Relaxed surfaces of FePS (P21/c)

Miller indices refer to the conventional cell with roughly a = 5.6 Å, b = 5.5 Å, c = 5.7 Å, beta = 112.0°. A slab's termination, or an adsorbate's site, needn't be the most stable one. Unless it was free, the lattice is the bulk crystal's, which may come from another functional.

A (100) slab (8 Fe, 8 P and 8 S atoms), relaxed in r2SCAN:
24
Lattice="5.5127 0 0 0 5.5882 0 0 0 22.793" pbc="T T F"
S 3.413 1.788 7.114
S 4.856 4.582 7.114
Fe 5.469 2.531 7.725
Fe 2.8 5.326 7.725
P 0.721 0.469 7.958
P 2.035 3.263 7.958
P 3.487 0.268 9.66
P 4.782 3.062 9.66
Fe 5.508 1.036 9.992
Fe 2.761 3.83 9.992
S 2.102 1.707 10.582
S 0.654 4.501 10.582
S 4.859 1.087 12.211
S 3.41 3.881 12.211
Fe 2.752 1.758 12.801
Fe 0.005 4.552 12.801
P 0.731 2.526 13.133
P 2.025 5.32 13.133
P 3.478 2.326 14.835
P 4.791 5.12 14.835
Fe 2.712 0.263 15.068
Fe 0.044 3.057 15.068
S 0.657 1.006 15.679
S 2.099 3.8 15.679

A (001) slab (8 Fe, 8 P and 8 S atoms), relaxed in r2SCAN:
24
Lattice="5.5127 0 0 0 5.5473 0 0 0 23.0606" pbc="T T F"
S 2.074 0.025 7.237
P 0.747 2.833 7.382
Fe 0.045 4.799 7.791
S 4.79 1.327 7.876
Fe 2.672 2.04 7.884
P 3.483 4.092 8.023
P 2.028 1.569 9.848
S 0.671 4.393 9.771
Fe 2.773 3.585 10.09
Fe 0.037 0.872 10.417
P 4.766 2.928 10.639
S 3.419 0.11 10.773
S 2.094 3.327 12.287
P 0.747 0.509 12.422
Fe 5.476 2.565 12.644
Fe 2.74 5.4 12.971
P 3.485 1.868 13.213
S 4.842 4.591 13.289
P 2.029 4.893 15.038
Fe 2.841 1.397 15.177
S 0.723 2.11 15.185
Fe 5.467 4.185 15.27
P 4.766 0.604 15.678
S 3.438 3.412 15.824

A (010) slab (8 Fe, 8 P and 8 S atoms), relaxed in r2SCAN:
24
Lattice="5.5473 0 0 -2.1104 5.1744 0 0 0 23.8686" pbc="T T F"
P 1.506 0.874 7.042
S 3.347 3.323 7.129
Fe 3.505 1.111 7.895
Fe -0.163 4.116 7.897
S 0.095 1.861 8.388
P 1.928 4.265 8.518
P 2.965 1.68 9.84
S -0.922 4.456 9.898
Fe 2.545 3.686 10.543
Fe 0.921 1.481 10.58
S 4.401 0.706 11.214
P 0.495 3.486 11.289
P 1.551 0.899 12.58
S 3.346 3.293 12.654
Fe 3.6 1.099 13.325
Fe -0.134 4.068 13.289
S 0.133 1.869 13.971
P 1.91 4.267 14.029
P 2.983 1.678 15.351
S -0.96 4.449 15.481
Fe 0.892 1.529 15.971
Fe 2.45 3.698 15.973
S 4.402 0.736 16.74
P 0.451 3.461 16.826

A (011) slab (12 Fe, 12 P and 12 S atoms), relaxed in r2SCAN:
36
Lattice="5.5473 0 0 -2.1104 7.5607 0 0 0 25.5988" pbc="T T F"
S -0.05 6.903 7.179
P 2.932 5.65 7.835
S 4.37 4.072 8.087
Fe 1.996 1.087 8.321
Fe 0.79 5.081 8.266
P 3.878 0.793 9.022
P 1.487 3.098 9.095
Fe 3.594 2.747 9.811
Fe 2.53 6.556 9.802
S -0.976 7.55 9.953
P 0.472 5.858 10.197
S 0.119 2.814 10.81
S 3.312 4.731 10.982
P 2.963 1.692 11.642
S 4.39 0.016 11.902
Fe 0.917 1.004 12.007
Fe -0.153 4.804 11.983
P 1.898 4.398 12.636
P -0.572 6.704 12.962
Fe 2.52 2.538 13.592
Fe 1.479 6.298 13.616
S -0.953 3.526 13.697
P 0.474 1.849 13.957
S 3.561 6.371 14.617
S 3.318 0.727 14.789
P 0.855 5.244 15.401
S 2.302 3.552 15.646
Fe -0.157 0.795 15.788
Fe -1.203 4.546 15.797
P 1.95 0.444 16.503
P -0.441 2.748 16.577
Fe 1.441 2.454 17.278
Fe 0.537 6.021 17.333
S 2.504 7.03 17.511
P 3.942 5.452 17.764
S 1.376 4.199 18.42

A (11-1) slab (12 Fe, 12 P and 12 S atoms), relaxed in r2SCAN with the first 12 atoms held:
36
Lattice="6.2119 0 0 -3.0693 7.1932 0 0 0 24.001" pbc="T T F"
S 1.622 3.223 10.611
P 4.61 3.17 10.786
P 1.602 1.055 11.038
S 4.59 1.002 11.213
P 3.173 5.77 11.976
S -0.05 5.607 12.058
Fe 0.17 0.655 12.623
Fe 1.741 4.279 12.646
Fe 2.899 0.602 12.742
Fe -1.741 4.171 12.719
S 0.05 2.843 13.307
P 3.038 2.68 13.39
S -1.01 6.123 7.081
P 1.222 6.076 7.193
P -1.411 3.966 7.395
S 1.48 3.973 7.612
S -0.036 1.331 8.561
P 3.199 1.567 8.687
Fe 3.335 3.631 9.025
Fe 1.788 0.065 9.087
Fe -0.181 3.506 9.204
Fe 1.416 7.151 9.159
S 3.215 5.806 9.726
P -0.014 5.618 9.865
S 4.689 0.248 14.143
P 1.475 0.212 14.316
P 1.592 5.236 14.639
S -1.6 5.213 14.729
P 0.008 2.827 15.564
S 3.055 2.61 15.653
Fe 0.028 4.967 16.036
Fe 4.84 1.213 16.081
Fe 3.064 4.812 16.127
Fe 1.303 1.187 16.181
P 3.078 6.837 16.733
S 0.022 7.06 16.819

A (21-1) slab (20 Fe, 20 P and 20 S atoms), relaxed in r2SCAN:
60
Lattice="7.8497 0 0 1.3846 8.189 0 0 0 27.0465" pbc="T T F"
P 3.942 2.583 7.503
P 7.989 2.861 7.863
Fe 5.943 3.584 8.132
Fe 2.122 3.708 8.108
S 4.118 4.9 8.114
S 6.03 7.984 8.495
S 1.11 5.563 8.742
S 1.223 0.314 9.025
Fe 3.2 1.428 9.202
Fe 7.139 1.468 9.293
P 6.967 5.046 9.469
P 5.18 2.313 9.628
P 2.255 3.177 10.148
P 4.085 5.873 10.13
Fe 6.056 6.759 10.449
Fe 2.143 6.756 10.452
S 8.011 7.894 10.69
S 8.105 2.596 10.909
S 3.603 0.445 11.249
S 5.1 3.362 11.53
Fe 3.135 4.5 11.638
Fe 7.072 4.508 11.647
P 1.191 5.423 11.918
P 2.989 8.065 11.983
P 6.136 6.241 12.578
P 6.565 0.676 12.656
Fe 0.671 1.6 12.926
Fe 4.621 1.625 12.941
S 2.626 2.793 13.123
S 4.139 5.661 13.342
S 7.475 3.508 13.704
S 1.139 6.376 13.923
Fe 6.993 7.544 14.106
Fe 3.094 7.569 14.121
P 3.664 0.304 14.391
P 5.479 2.928 14.468
P 0.776 1.104 15.063
P 2.574 3.746 15.128
Fe 4.542 4.661 15.399
Fe 8.479 4.669 15.408
S 6.514 5.808 15.517
S 6.627 0.536 15.797
S 3.509 6.574 16.138
S 3.603 1.275 16.357
Fe 1.622 2.414 16.594
Fe 5.558 2.41 16.597
P 7.53 3.297 16.916
P 1.509 5.992 16.898
P 6.434 6.856 17.418
P 4.647 4.123 17.577
Fe 4.476 7.701 17.754
Fe 8.414 7.741 17.845
S 1.158 0.666 18.021
S 2.654 3.606 18.305
S 5.584 1.186 18.552
S 7.496 4.27 18.932
Fe 1.643 5.462 18.938
Fe 5.672 5.585 18.914
P 3.625 6.308 19.184
P 7.673 6.586 19.543

A (013) slab (28 Fe, 28 P and 28 S atoms), relaxed in r2SCAN:
84
Lattice="5.5473 0 0 -2.1104 17.3287 0 0 0 25.5528" pbc="T T F"
S 1.1 3.247 7.168
S 1.043 10.638 7.197
S 1.827 6.065 7.384
P -0.2 4.886 7.648
Fe 3.04 4.162 7.663
P 3.868 2.143 7.787
P -1.342 12.344 8.028
P 2.488 9.479 8.231
Fe -1.017 10.206 8.246
Fe 0.263 1.546 8.335
S -0.268 8.054 8.299
Fe 2.293 11.749 8.621
S 2.356 0.883 8.755
S -1.076 15.403 8.838
Fe 1.848 7.61 9.198
P 2.978 16.951 9.184
P 1.583 13.938 9.264
Fe 0.912 16.124 9.282
P 3.959 6.976 9.58
P 2.624 4.099 9.748
Fe 4.67 4.875 9.722
Fe 3.678 13.519 9.786
S -0.094 2.745 10.063
S 1.142 5.711 10.283
S -1.113 10.133 10.407
S 0.157 13.071 10.68
P 2.946 11.696 10.814
Fe 1.936 2.332 10.852
P 1.499 8.862 10.956
Fe 0.849 10.927 10.971
P 3.99 1.641 11.314
Fe 3.548 8.217 11.346
P 0.508 16.116 11.385
Fe 2.529 16.892 11.364
S 3.342 14.768 11.662
S 1.164 0.404 11.857
S 4.367 4.86 12.015
S 0.084 7.806 12.286
Fe 0.901 5.681 12.537
P 2.931 6.479 12.497
P 1.527 3.6 12.579
Fe -0.127 14.395 12.571
Fe 3.564 2.934 12.982
Fe 2.536 11.647 13.016
P 1.91 13.729 12.974
P 0.506 10.85 13.055
S 3.353 9.523 13.267
S -0.93 12.469 13.538
S 2.273 16.925 13.695
S 0.095 2.56 13.891
Fe 0.908 0.436 14.189
P 2.929 1.213 14.168
Fe -0.111 9.111 14.206
P -0.553 15.688 14.239
Fe 2.588 6.401 14.582
P 1.938 8.467 14.597
P 0.491 5.633 14.739
Fe 1.501 14.996 14.701
S 3.28 4.258 14.872
S 4.55 7.196 15.146
S 2.295 11.617 15.27
S 3.531 14.584 15.49
Fe -0.241 3.81 15.767
Fe -1.233 12.453 15.831
P 0.813 13.229 15.804
P -0.522 10.353 15.973
Fe 2.525 1.205 16.271
P 1.853 3.391 16.289
P 0.459 0.378 16.369
Fe 1.589 9.719 16.355
S 4.513 1.925 16.715
S 1.081 16.446 16.797
Fe 1.144 5.58 16.932
Fe 3.174 15.783 17.218
Fe 4.454 7.123 17.307
P 0.949 7.85 17.321
S 3.705 9.275 17.254
P 4.779 4.985 17.525
P -0.431 15.186 17.766
P 3.637 12.442 17.904
Fe 0.397 13.167 17.89
S 1.61 11.264 18.169
S 2.394 6.691 18.356
S 2.337 14.082 18.385

A (021) slab (20 Fe, 20 P and 20 S atoms), relaxed in r2SCAN:
60
Lattice="5.5473 0 0 1.3266 11.7255 0 0 0 26.0102" pbc="T T F"
P 6.226 8.989 6.974
P 3.862 0.424 7.301
Fe 3.942 2.433 7.761
S 3.15 4.505 7.782
S 2.223 7.657 7.757
Fe 4.251 8.517 7.769
S 0.304 2.65 8.439
S 2.468 11.379 8.384
Fe 5.881 10.507 8.594
Fe 5.277 4.781 8.853
P 4.909 6.995 9.081
P 3.855 9.955 9.245
P 1.883 4.715 9.534
P 3.064 1.839 9.578
Fe 1.409 6.816 9.846
Fe 1 1.3 10.073
S 4.44 0.327 10.32
S 1.187 9.09 10.319
S 3.51 7.193 10.788
S 4.593 4.246 10.856
Fe 2.533 3.286 11.092
Fe 3.275 9.457 11.274
P 0.5 2.743 11.634
P 2.876 11.558 11.585
P 0.836 6.398 11.914
P 5.334 9.276 12.005
Fe 4.92 11.384 12.343
Fe 4.343 5.875 12.5
S 2.271 4.907 12.698
S 3.322 1.933 12.759
S 0.115 0.042 13.251
S 2.493 8.794 13.312
Fe 5.968 7.825 13.51
Fe 5.391 2.317 13.667
P 4.977 4.425 14.005
P 3.928 7.302 14.096
P 1.888 2.143 14.425
P 4.264 10.958 14.377
Fe 1.488 4.244 14.736
Fe 2.23 10.415 14.918
S 1.254 6.508 15.222
S 5.718 9.455 15.154
S 4.544 1.648 15.69
S 3.577 4.611 15.692
Fe 2.437 0.675 15.937
Fe 3.354 6.884 16.165
P 0.373 0.136 16.432
P 2.88 8.985 16.476
P 0.908 3.746 16.766
P 5.402 6.706 16.929
Fe 5.034 8.919 17.157
Fe 4.43 3.193 17.416
S 2.295 2.322 17.626
S 4.46 11.05 17.571
Fe 6.06 5.184 18.241
S 1.614 9.195 18.228
Fe 6.369 11.268 18.249
S 2.54 6.043 18.253
P 5.122 1.551 18.709
P 4.085 4.711 19.036

A (11-1) slab (12 Fe, 12 P and 12 S atoms), relaxed in r2SCAN:
36
Lattice="6.2119 0 0 -3.0693 7.1932 0 0 0 24.5119" pbc="T T F"
S 1.508 4.633 7.39
P -1.427 4.936 7.561
S -0.012 1.338 8.005
P 3.189 1.58 8.159
Fe 1.766 0.05 8.696
Fe 3.291 3.694 8.659
Fe -0.195 3.629 8.765
Fe 1.413 7.147 8.807
S 3.195 5.846 9.402
P 0.007 5.666 9.464
S 1.604 3.241 10.153
P 4.618 3.18 10.34
P 1.589 1.065 10.598
S 4.598 0.995 10.77
P 3.183 5.777 11.606
S -0.057 5.603 11.679
Fe 0.169 0.658 12.203
Fe 1.739 4.283 12.214
Fe 2.9 0.598 12.309
Fe -1.739 4.167 12.298
S 0.057 2.847 12.833
P 3.029 2.673 12.906
S 4.683 0.262 13.742
P 1.48 0.192 13.914
P 1.594 5.27 14.172
S -1.604 5.208 14.359
P -0.007 2.784 15.048
S 3.016 2.603 15.11
Fe 4.799 1.303 15.705
Fe 0.195 4.82 15.747
Fe 1.304 1.206 15.816
Fe 2.921 4.756 15.853
P 3.023 6.87 16.353
S 0.012 7.112 16.507
P 1.427 3.514 16.951
S -1.508 3.817 17.122

A (12-1) slab (20 Fe, 20 P and 20 S atoms), relaxed in r2SCAN with the first 22 atoms held:
60
Lattice="6.2119 0 0 0.0733 10.761 0 0 0 26.4343" pbc="T T F"
P 1.602 0.372 11.804
S 3.092 8.303 11.899
P 0.104 8.484 11.874
S 4.59 0.264 11.952
Fe 4.884 6.856 12.017
S 1.622 2.56 12.115
Fe 1.401 6.729 12.05
P 6.181 5.101 12.193
S 3.193 5.282 12.168
P 4.61 2.452 12.263
Fe 0.243 10.234 13.169
Fe 2.973 10.144 13.265
P 3.173 4.516 14.241
P 4.745 7.164 14.172
S 6.162 4.335 14.266
S 1.521 7.057 14.319
Fe 4.471 2.761 14.417
Fe 1.741 2.887 14.384
S 0.05 1.313 14.536
S 4.764 9.352 14.482
P 3.038 1.133 14.56
P 1.54 9.245 14.63
S 3.116 5.515 7.104
P 0.038 2.367 7.326
S 3.182 2.498 7.37
Fe 4.934 4.123 7.384
P 0.093 5.739 7.365
Fe 1.4 4.063 7.466
S 4.638 8.946 7.619
P 1.716 9.078 7.92
Fe 2.939 7.424 8.538
Fe 0.202 7.569 8.482
S 6.178 1.486 9.375
P 3.205 1.688 9.383
P 4.733 4.377 9.448
Fe 1.767 0.017 9.632
S 1.526 4.263 9.592
S 4.736 6.585 9.742
Fe 4.553 10.641 9.693
P 1.546 6.46 9.884
P 3.16 9.071 9.887
S 0.113 9.295 9.889
Fe 3.312 3.431 10.783
Fe 6.043 3.362 10.889
Fe 3.333 6.257 15.568
Fe 6.029 6.17 15.667
S 3.039 0.33 16.609
P 6.163 0.516 16.569
P 1.587 3.247 16.557
Fe 4.866 9.627 16.611
S 4.572 3.107 16.658
P 6.187 7.991 16.711
Fe 1.371 9.586 16.783
S 1.607 5.354 16.953
S 3.216 8.172 16.99
P 4.599 5.305 17.13
Fe 2.867 2.033 17.907
Fe 0.154 2.154 17.856
P 1.412 0.555 18.606
S 4.614 1.941 19.143

A (12-2) slab (24 Fe, 24 P and 24 S atoms), relaxed in r2SCAN:
72
Lattice="7.8497 0 0 -0.9955 10.3199 0 0 0 26.9216" pbc="T T F"
S 1.243 0.915 7.351
P 4.024 3.367 7.724
Fe 3.169 1.426 8.307
Fe 7.367 1.629 8.268
P 0.302 3.536 8.284
S 2.499 6.276 8.558
P 0.65 8.708 8.933
S 2.578 9.655 8.874
P 5.295 1.784 9.014
Fe 6.099 3.874 8.998
Fe 2.305 3.958 9.018
S 6.542 6.094 9.014
P 2.302 2.036 10.121
S 4.196 4.533 10.054
Fe 0.744 6.856 10.125
S 0.286 1.071 10.189
Fe 4.556 6.745 10.174
P 5.549 8.623 10.231
S 1.13 4.695 10.868
Fe -0.363 9.208 10.853
Fe 3.643 9.22 10.906
P 6.983 3.734 10.977
P 2.651 7.248 11.004
S 5.137 1.129 11.131
S 1.625 9.909 11.882
P -0.213 7.333 11.99
Fe 3.141 1.822 12.108
Fe 7.087 1.843 12.103
P 4.095 3.777 12.1
S 5.615 6.388 12.125
S 6.472 10.02 12.803
Fe 6.047 4.247 12.881
Fe 2.141 4.253 12.903
P 4.47 9.069 12.927
P 1.197 2.283 12.969
S 2.613 6.501 13.102
S 0.156 4.94 13.82
P 6.149 2.371 13.995
Fe 0.628 7.187 14.019
Fe 4.571 7.193 14.04
P 1.572 9.158 13.953
S 4.146 1.42 14.118
S 5.004 5.052 14.796
P 6.524 7.663 14.822
Fe -0.372 9.618 14.813
Fe 3.532 9.597 14.818
P 2.982 4.107 14.932
S 1.144 1.531 15.039
S 5.482 10.312 15.791
P 0.118 4.192 15.918
P 3.636 7.706 15.944
Fe 6.976 2.22 16.016
Fe 3.132 2.232 16.069
S 1.639 6.745 16.053
S 3.478 0.049 16.733
P 5.07 2.817 16.691
Fe 6.063 4.696 16.747
Fe 2.025 4.584 16.797
P 0.467 9.405 16.801
S 6.423 6.907 16.868
S 4.076 5.347 17.908
Fe 0.464 7.482 17.904
Fe 4.52 7.567 17.923
P 5.324 9.656 17.908
S 0.191 1.785 18.048
P 2.119 2.732 17.989
S 0.27 5.164 18.364
P 2.467 7.904 18.638
Fe -0.399 10.014 18.615
Fe 3.252 9.811 18.653
P 6.595 8.074 19.198
S 2.522 0.205 19.571

A (13-2) slab (28 Fe, 28 P and 28 S atoms), relaxed in r2SCAN:
84
Lattice="10.3678 0 0 -4.0533 9.9687 0 0 0 26.0946" pbc="T T F"
P 1.585 2.898 7.652
S -0.075 4.214 7.806
P 2.614 6.52 7.845
Fe 1.232 0.845 8.105
S 9.573 1.267 8.374
Fe 4.439 5.479 8.39
P 7.302 3.423 8.453
S -3.284 8.661 8.52
Fe 1.971 4.644 8.83
S 6.539 5.409 8.898
Fe 4.837 9.282 9.055
P 7.041 0.33 9.258
S 4.548 2.195 9.434
P 4.277 7.249 9.49
Fe 2.343 8.29 9.543
Fe -1.191 3.141 9.62
S 0.12 8.941 9.765
P 3.802 4.151 9.897
P 1.753 1.191 10.133
Fe 6.718 2.183 10.239
S 1.366 6.304 10.175
S 1.043 3.232 10.482
Fe -0.763 7.003 10.533
P -2.641 8.12 10.543
P -1.4 4.942 10.859
Fe 7.115 6.074 11.074
S 5.309 9.829 11.094
Fe 3.65 0.833 11.179
P 8.587 1.947 11.339
S 4.947 6.701 11.478
S 6.236 4.001 11.643
P 2.521 8.785 11.663
Fe -2.903 9.889 11.808
S 5.8 0.886 11.926
Fe 4.049 4.64 12.01
P 2.176 5.755 12.168
P 3.405 2.613 12.444
Fe 1.532 3.745 12.627
S -0.298 7.507 12.589
Fe 4.41 8.512 12.757
S -0.659 4.407 12.905
P -1.032 9.585 12.878
S 0.659 1.69 13.19
P 7.346 6.481 13.217
Fe 1.904 7.554 13.337
Fe 8.836 2.352 13.467
S 6.612 8.559 13.506
P 6.963 3.485 13.65
P 8.191 0.342 13.926
Fe 6.319 1.457 14.085
S 4.567 5.211 14.168
Fe -1.15 6.177 14.287
P 3.794 7.281 14.431
S 4.132 2.096 14.452
S 1.368 9.365 14.617
P 1.781 4.15 14.755
Fe 6.718 5.264 14.915
Fe 3.253 0.023 15.021
S 1.005 6.237 15.001
P 1.4 1.155 15.235
S -1.043 2.865 15.613
P -1.413 7.946 15.552
Fe -3.29 9.063 15.561
Fe 3.65 3.914 15.856
S 4.948 9.762 15.92
P -1.753 4.907 15.961
P 6.566 1.946 16.197
S 6.194 7.125 16.329
Fe 1.191 2.956 16.475
Fe 3.971 7.776 16.551
P 2.037 8.817 16.605
S 5.82 3.902 16.661
P 3.327 5.767 16.837
Fe 1.477 6.784 17.04
S 3.828 0.688 17.196
Fe 8.396 1.453 17.265
P 3.066 2.674 17.641
S -0.77 7.405 17.574
Fe 5.928 0.618 17.705
S 0.795 4.83 17.72
Fe -1.232 5.252 17.99
P 3.7 9.546 18.249
S 0.075 1.883 18.289
P 8.783 3.199 18.443
